Relaxed point defects in NaBSiO4 (I-4)

Each is one defect in a periodic cell, named by the atoms that it adds and removes. Nearby atoms may have rearranged, and its site needn't be the most stable one. Unless it was free, the lattice is the bulk crystal's, which may come from another functional.

One Si vacancy (B15Na15O60Si14), relaxed in PBEsol:
104
Lattice="9.4199 4.71 0 4.71 -9.4199 0 -21.1949 7.065 -10.2336" pbc="T T T"
Na -14.124 4.757 -10.172
Si -16.452 7.082 -10.158
Na -18.714 4.668 -10.082
O -20.289 6.678 -9.86
O -11.176 -1.028 -9.38
O -7.269 1.219 -9.437
O -11.28 3.616 -9.38
O -15.961 3.657 -9.359
O -12.37 1.114 -9.3
O -12.323 5.846 -9.293
O -11.154 8.283 -9.341
O -16.985 5.868 -9.198
O -7.652 5.9 -9.241
B -6.919 0.013 -8.576
B -11.75 0.02 -8.541
B -16.441 4.731 -8.454
B -11.775 4.694 -8.541
B -7.175 5.059 -8.275
O -8.181 -0.346 -7.935
O -5.848 5.096 -7.946
O -10.632 5.228 -7.754
O -12.824 -0.601 -7.712
O -5.898 0.478 -7.67
O -10.688 0.581 -7.69
O -12.841 4.156 -7.689
O -15.323 5.238 -7.668
O -8.073 4.237 -7.631
O -8.106 8.845 -7.636
Na -7.109 -2.314 -6.978
Si -9.385 0.029 -6.889
Na -7.07 2.283 -6.891
Si -4.669 -0.047 -6.754
Si 0.056 -0.014 -6.771
Na -11.823 2.325 -6.795
Si -4.664 4.634 -6.843
Si -9.456 4.682 -6.793
Na -2.304 2.334 -6.715
Na -7.12 7.183 -6.449
O -9.953 3.385 -5.977
O -5.306 3.393 -6.018
O -0.38 3.426 -6.032
O -4.24 5.926 -5.969
O -4.21 -3.517 -5.877
O -5.279 -1.314 -5.919
O -0.518 -1.274 -5.926
O -8.832 1.225 -5.923
O -4.159 1.213 -5.869
O 0.629 1.229 -5.896
B -4.758 -2.397 -5.07
B -0.021 -2.372 -5.099
B -9.404 2.31 -5.115
B 0.044 2.326 -5.117
B -4.722 2.354 -5.118
O -1.141 1.849 -4.401
O -3.617 2.999 -4.403
O -1.146 -2.925 -4.327
O -3.631 -1.859 -4.318
O 1.091 -1.863 -4.307
O -5.808 1.832 -4.278
O -8.326 2.884 -4.296
O -1.104 6.487 -4.325
O -5.837 -2.927 -4.236
O 1.077 2.851 -4.214
Si -2.403 2.357 -3.484
Si -2.383 -2.376 -3.388
Si 2.351 -2.385 -3.425
Si 7.051 -2.376 -3.388
Na -4.778 -0.08 -3.376
Na 4.727 -0.024 -3.41
Na -0.035 4.663 -3.427
Na -0.042 -4.715 -3.345
Si 2.33 2.309 -3.331
Na -0.125 0.11 -2.784
O -3.049 1.079 -2.746
O 2.931 -1.112 -2.57
O 2.862 -5.834 -2.546
O 6.481 -3.657 -2.547
O 1.807 -3.632 -2.534
O -1.904 -1.139 -2.504
O 7.585 -1.146 -2.456
O 6.506 1.046 -2.532
O 1.836 1.073 -2.383
O 2.863 3.569 -2.435
B 2.314 -4.748 -1.731
B 7.001 -4.727 -1.676
B 2.403 -0.086 -1.666
B 7.043 -0.011 -1.673
B -2.454 0.125 -1.73
O 1.308 -0.882 -0.991
O -1.472 0.645 -0.98
O 5.749 4.196 -1.038
O 1.203 -5.29 -0.932
O 5.865 -5.29 -0.892
O 3.397 -4.202 -0.87
O 5.948 -0.557 -0.853
O 8.149 0.561 -0.87
O 8.011 -4.154 -0.803
O 3.423 0.451 -0.781
Na 7.313 2.719 -0.215
Na 7.005 -7.109 -0.045
Si 4.68 -4.652 0
Si 9.333 -4.709 -0.015
Na 11.777 -2.393 -0.01
Si 9.413 -0.001 -0.007
